Relaxed structures: Fm-3m Al(110) on P4/nmm LaCuOSe(100)

3 cells of Al(110) on 1 of LaCuOSe(100), with [001] along [010]; the film is strained by +3.7% and +1.6% in the plane and −1.6% along its normal. The learned potential PET-MAD placed the film on the substrate, for up to three pairs of terminations. DFT then relaxed up to 6 Å on each side of the interface, with the rest of the substrate held and the rest of the film rigid, and the same atoms of each slab alone.

The interface (Al27Cu9La9O9Se9), relaxed in r2SCAN+rVV10:
63
Lattice="4.0426 0 0 0 8.7482 0 0 0 43.2" pbc="T T F"
O 0.002 3.959 7.045
Se 2.026 7.376 6.981
La 2.023 2.94 7.224
Cu 0.007 8.452 7.573
La 0.001 5.516 8.911
O 2.022 4.322 9.01
Se 0.005 1.455 9.218
Cu 2.028 8.581 9.168
La 2.022 3.161 11.139
O 0.001 4.395 11.06
Se 2.024 7.193 11.142
Cu 0.005 8.653 11.161
Cu 2.021 0 13.123
Se 0 1.47 13.123
O 2.021 4.374 13.123
La 0 5.61 13.123
Cu 0 0 15.144
La 2.021 3.139 15.144
O 0 4.374 15.144
Se 2.021 7.278 15.144
Cu 2.021 0 17.166
Se 0 1.47 17.166
O 2.021 4.374 17.166
La 0 5.61 17.166
Se 2.022 7.216 19.138
Cu 0.002 8.666 19.123
La 2.021 3.158 19.185
O 0 4.407 19.236
Se 4.042 1.457 21.087
Cu 2.019 8.728 21.062
O 2.021 4.292 21.306
La 4.042 5.546 21.34
Se 2.02 7.362 23.042
La 2.021 2.793 23.111
Cu 4.042 0.064 23.32
O 4.042 4.142 23.447
Al 0 4.543 25.201
Al 0 1.311 25.427
Al 0 7.268 25.366
Al 2.021 2.94 26.537
Al 2.021 5.811 26.631
Al 2.021 8.659 26.758
Al 0 1.424 28.117
Al 0 4.341 28.073
Al 0 7.203 28.166
Al 2.021 2.881 29.412
Al 2.021 5.761 29.466
Al 2.021 8.711 29.462
Al 0 1.411 30.87
Al 0 4.327 30.87
Al 0 7.243 30.87
Al 2.019 2.866 32.279
Al 2.019 5.782 32.279
Al 2.019 8.698 32.279
Al 4.041 1.407 33.617
Al 4.041 4.323 33.617
Al 4.041 7.239 33.617
Al 2.019 2.861 35.087
Al 2.019 5.777 35.087
Al 2.019 8.693 35.087
Al 4.041 1.4 36.342
Al 4.041 4.316 36.342
Al 4.041 7.233 36.342

The strained slab of Fm-3m Al(110) alone (Al27), relaxed in r2SCAN+rVV10:
27
Lattice="4.0426 0 0 0 8.7482 0 0 0 24" pbc="T T F"
Al 0.004 1.404 6.442
Al 0.004 4.32 6.442
Al 0.004 7.237 6.442
Al 2.026 2.862 7.747
Al 2.026 5.778 7.747
Al 2.026 8.694 7.747
Al 0.005 1.405 9.214
Al 0.005 4.321 9.214
Al 0.005 7.237 9.214
Al 2.026 2.863 10.541
Al 2.026 5.779 10.541
Al 2.026 8.695 10.541
Al 0.005 1.406 11.994
Al 0.005 4.322 11.994
Al 0.005 7.239 11.994
Al 2.024 2.861 13.402
Al 2.024 5.777 13.402
Al 2.024 8.694 13.402
Al 0.004 1.402 14.741
Al 0.004 4.318 14.741
Al 0.004 7.234 14.741
Al 2.025 2.856 16.211
Al 2.025 5.772 16.211
Al 2.025 8.688 16.211
Al 0.004 1.396 17.465
Al 0.004 4.312 17.465
Al 0.004 7.228 17.465
